Relaxed structures from a DFT study of one Ru atom on free-standing graphene with a four-atom hole (one C and its three neighbours)

They can include metastable forms and reference structures, such as a clean host or a free molecule. Learned potentials proposed many of the starting structures, and made any amorphous part.

A slab (C68Ru, net moment 3 μB), relaxed in r2SCAN+rVV10:
69
Lattice="14.7285 0 0 -7.3642 12.7552 0 0 0 14" pbc="T T F"
C 2.178 1.243 6.424
C 4.849 1.363 6.42
C 7.396 1.367 6.434
C 3.522 1.993 6.427
C -0.961 2.122 6.431
C 0.905 2.065 6.431
C 6.118 2.061 6.435
C 8.656 2.066 6.443
C 11.197 2.06 6.449
C 3.593 3.412 6.447
C -1.199 3.522 6.409
C 1.137 3.463 6.422
C 8.614 3.488 6.448
C 11.089 3.491 6.432
C 2.381 4.142 6.439
C 9.832 4.215 6.442
C 12.282 4.23 6.415
C -0.025 4.272 6.406
C -2.49 5.668 6.411
C -0.036 5.659 6.404
C 9.791 5.656 6.449
C 1.197 6.336 6.431
C -1.268 6.372 6.4
C 10.997 6.4 6.43
C 1.198 7.747 6.445
C -3.761 7.849 6.431
C -1.264 7.78 6.399
C -2.492 8.498 6.405
C -0.021 8.472 6.412
C -2.439 9.903 6.401
C 0.021 9.887 6.416
C -3.639 10.622 6.414
C -1.2 10.603 6.401
C -3.637 12.028 6.398
C -1.186 12.017 6.406
C -4.959 12.55 6.413
C -2.43 12.723 6.4
C 0.056 12.71 6.427
C 12.534 1.342 6.463
C 9.932 1.361 6.457
C 6.118 3.469 6.462
C 4.852 4.128 6.476
C 7.361 4.183 6.471
C 4.85 5.539 6.535
C 2.394 5.57 6.456
C 7.342 5.604 6.518
C 3.62 6.255 6.524
C 8.55 6.374 6.496
C 2.428 8.435 6.518
C 9.718 8.624 6.478
C 2.481 9.856 6.52
C -4.944 10.091 6.46
C 1.266 10.584 6.452
C -5.813 11.36 6.455
C 1.3 12.001 6.457
C 2.564 12.692 6.49
C 6.083 6.249 6.587
C 3.61 7.667 6.589
C 8.505 7.833 6.55
C 3.732 10.544 6.645
C 7.552 11.472 6.633
C 3.802 11.976 6.578
C 5.1 12.64 6.558
C 6.063 7.652 6.704
C 4.818 8.349 6.743
C 7.234 8.429 6.746
C 6.283 11.874 6.713
C 4.856 9.738 6.879
Ru 6.603 10.1 7.602

A slab (C68Ru, net moment 2 μB), relaxed in r2SCAN+rVV10:
69
Lattice="14.7285 0 0 -7.3642 12.7552 0 0 0 14" pbc="T T F"
C 4.907 0.034 0.011
C 2.473 0.138 0.009
Ru 0.429 0.25 0.013
C 12.408 1.174 0.027
C 7.412 1.415 0.026
C 9.866 1.359 0.033
C 2.619 1.514 0.006
C 4.988 1.451 0.012
C 13.621 1.906 0.018
C 11.134 1.985 0.03
C 1.355 2.075 0.009
C 6.206 2.149 0.021
C 8.644 2.108 0.031
C 3.811 2.202 0.009
C -1.178 3.367 0.013
C 11.099 3.439 0.025
C 1.258 3.479 0.008
C 8.631 3.534 0.031
C 3.749 3.596 0.012
C 6.188 3.574 0.024
C 12.313 4.146 0.017
C 0.011 4.162 0.009
C 2.482 4.235 0.01
C 9.86 4.217 0.028
C 4.963 4.302 0.02
C 7.406 4.277 0.03
C -2.464 5.604 0.013
C -0.022 5.593 0.008
C 2.449 5.65 0.015
C 4.931 5.713 0.025
C 7.375 5.71 0.03
C 9.815 5.668 0.024
C -1.255 6.326 0.008
C 1.196 6.325 0.012
C 3.673 6.38 0.022
C 6.146 6.434 0.03
C 8.581 6.433 0.027
C 11.032 6.37 0.016
C 1.169 7.745 0.016
C -3.743 7.821 0.013
C -1.284 7.763 0.008
C 3.642 7.793 0.028
C 6.109 7.866 0.032
C 8.527 7.894 0.025
C -2.514 8.507 0.009
C -0.062 8.469 0.013
C 2.387 8.455 0.026
C 4.862 8.528 0.034
C 9.746 8.593 0.017
C 7.285 8.652 0.029
C -2.533 9.941 0.009
C -0.073 9.897 0.017
C 2.358 9.866 0.031
C 4.812 9.945 0.037
C -5.038 10.053 0.013
C 7.22 10.161 0.027
C -1.289 10.631 0.012
C 1.151 10.597 0.026
C 3.553 10.556 0.038
C -3.756 10.686 0.009
C 5.886 10.848 0.033
C 8.46 10.846 0.017
C 1.205 12.016 0.029
C 3.654 11.953 0.037
C -3.724 12.107 0.009
C -1.248 12.054 0.015
C 4.973 12.431 0.033
C -0.003 12.748 0.023
C 2.451 12.704 0.034

A slab (C68Ru, net moment 3 μB), relaxed in r2SCAN+rVV10:
69
Lattice="14.7285 0 0 -7.3642 12.7552 0 0 0 14" pbc="T T F"
C 9.807 0.03 6.99
C 12.241 0.133 6.989
Ru 14.285 0.246 6.998
C 2.299 1.156 7.01
C 4.847 1.352 7.013
C 7.302 1.41 7.002
C 9.726 1.445 6.987
C 12.095 1.509 6.984
C 1.093 1.897 7.002
C 3.576 1.973 7.012
C 6.069 2.101 7.009
C 8.507 2.144 6.995
C 13.36 2.071 6.987
C 10.903 2.197 6.983
C 1.166 3.359 6.999
C 3.614 3.431 7.01
C -1.271 3.473 6.987
C 6.082 3.527 7.009
C 8.526 3.57 6.997
C 10.966 3.593 6.985
C 2.401 4.138 7.004
C -0.024 4.155 6.992
C 4.854 4.21 7.011
C 12.232 4.231 6.986
C 7.309 4.273 7.005
C 9.752 4.299 6.992
C -2.462 5.645 6.992
C 0.011 5.587 6.993
C 2.451 5.597 7.002
C 4.901 5.663 7.01
C 7.341 5.708 7.008
C 9.784 5.71 6.999
C -1.209 6.32 6.994
C 1.242 6.32 6.997
C 3.684 6.365 7.005
C 6.135 6.43 7.01
C 8.569 6.432 7.006
C 11.042 6.377 6.998
C -1.181 7.739 7
C -3.654 7.79 7.006
C 1.274 7.757 6.998
C 3.733 7.818 7.002
C 6.191 7.893 7.009
C 8.608 7.864 7.011
C -2.399 8.449 7.007
C -4.874 8.529 7.012
C 0.051 8.463 7
C 2.503 8.503 6.998
C 4.971 8.59 7.005
C 7.434 8.654 7.011
C -4.823 9.943 7.016
C -2.368 9.86 7.013
C 0.062 9.892 7.002
C 2.521 9.936 6.996
C 5.028 10.049 7.001
C 7.503 10.169 7.01
C -3.562 10.549 7.017
C -1.162 10.591 7.009
C 1.277 10.625 6.998
C 3.744 10.681 6.995
C 6.258 10.844 7.003
C -5.887 10.867 7.013
C -3.668 11.943 7.017
C -1.219 12.008 7.01
C 1.235 12.048 6.996
C 3.711 12.103 6.991
C -5 12.403 7.014
C -2.469 12.695 7.014
C -0.011 12.742 7.003

A slab (C68Ru), relaxed in r2SCAN+rVV10:
69
Lattice="14.7285 0 0 -7.3642 12.7552 0 0 0 14" pbc="T T F"
C 12.115 1.286 6.608
C 4.618 12.732 6.626
Ru 13.81 0.239 6.79
C 9.752 1.407 6.93
C 11.008 2.112 6.859
C 3.522 11.974 6.857
C 2.342 12.737 6.945
C 8.54 2.121 7.073
C 8.586 3.54 7.131
C 11.079 3.506 7.074
C 9.842 4.232 7.149
C 4.968 10.016 7.124
C 3.65 10.61 7.069
C 6.178 10.802 7.083
C 1.141 12.038 7.12
C 7.295 1.416 7.15
C -0.433 2.073 7.207
C 6.067 2.121 7.213
C 6.118 3.543 7.228
C -2.358 4.129 7.209
C 7.36 4.257 7.201
C 7.376 5.686 7.234
C 9.835 5.656 7.226
C 8.609 6.39 7.239
C 6.181 7.871 7.246
C 4.954 8.579 7.232
C 7.412 8.608 7.235
C 2.44 9.915 7.213
C 7.424 10.109 7.197
C 1.2 10.624 7.211
C -6.008 10.777 7.239
C -1.294 12.04 7.247
C -0.078 12.753 7.176
C 2.218 1.294 7.295
C 4.81 1.4 7.252
C 3.548 2.06 7.29
C 1.058 2.194 7.33
C -1.051 3.448 7.281
C 3.656 3.508 7.317
C 4.898 4.245 7.283
C -2.405 5.59 7.283
C 4.929 5.688 7.293
C -3.647 6.33 7.264
C -1.211 6.356 7.349
C 3.716 6.417 7.33
C 6.161 6.419 7.261
C -3.664 7.765 7.29
C -1.222 7.777 7.348
C 3.722 7.842 7.295
C 8.608 7.83 7.252
C -4.89 8.505 7.271
C -2.443 8.477 7.319
C 0.003 8.497 7.346
C 2.468 8.511 7.308
C -4.888 9.943 7.273
C -2.449 9.9 7.306
C -0.015 9.914 7.294
C -3.651 10.603 7.286
C -1.24 10.622 7.287
C -3.756 12.015 7.269
C -5.053 12.566 7.263
C -2.533 12.743 7.257
C 1.274 3.592 7.392
C 0.056 4.306 7.384
C 2.485 4.277 7.376
C 0.032 5.693 7.387
C 2.491 5.702 7.377
C 1.261 6.399 7.391
C 1.245 7.805 7.361

A slab (C68Ru, net moment 2 μB), relaxed in r2SCAN+rVV10:
69
Lattice="14.7285 0 0 -7.3642 12.7552 0 0 0 14" pbc="T T F"
C 9.81 0.038 7
C 12.243 0.142 6.997
Ru 14.289 0.253 6.994
C 2.312 1.18 6.996
C 4.853 1.364 7.001
C 7.306 1.42 7.003
C 9.73 1.455 7.001
C 12.099 1.517 6.999
C 1.096 1.909 6.992
C 3.585 1.99 6.997
C 6.075 2.112 7.001
C 13.363 2.08 6.996
C 8.512 2.153 7.001
C 10.906 2.206 7
C 1.168 3.372 6.991
C 3.62 3.445 6.993
C -1.268 3.483 6.995
C 6.087 3.538 6.998
C 8.53 3.578 7.001
C 10.968 3.6 6.999
C 2.404 4.15 6.99
C -0.021 4.166 6.992
C 4.858 4.221 6.994
C 12.236 4.239 6.998
C 7.311 4.281 6.999
C 9.755 4.306 7.001
C 0.012 5.597 6.993
C 2.453 5.609 6.99
C -2.46 5.653 7
C 4.902 5.672 6.992
C 7.343 5.714 6.998
C 9.787 5.717 7.002
C -1.207 6.33 6.998
C 1.244 6.33 6.991
C -3.684 6.384 7.003
C 3.686 6.374 6.99
C 6.136 6.437 6.995
C 8.572 6.437 7.001
C -1.18 7.749 7.002
C -3.653 7.796 7.007
C 1.273 7.767 6.994
C 3.733 7.825 6.99
C 6.19 7.897 6.994
C 8.609 7.869 7.002
C -4.873 8.531 7.006
C -2.398 8.459 7.007
C 0.051 8.473 7
C 2.503 8.511 6.992
C 4.972 8.597 6.991
C 7.432 8.654 6.997
C -4.823 9.948 7.007
C -2.369 9.871 7.01
C 0.062 9.902 7.003
C 2.522 9.945 6.995
C 5.027 10.057 6.992
C 7.498 10.162 6.996
C -3.564 10.561 7.011
C -1.161 10.602 7.008
C 1.278 10.635 7
C 3.745 10.689 6.994
C -5.9 10.845 7.001
C 6.258 10.85 6.993
C -3.663 11.958 7.007
C -1.214 12.02 7.007
C 1.238 12.058 7.002
C 3.713 12.111 6.997
C -4.978 12.441 7
C -2.461 12.709 7.006
C -0.007 12.753 7.004
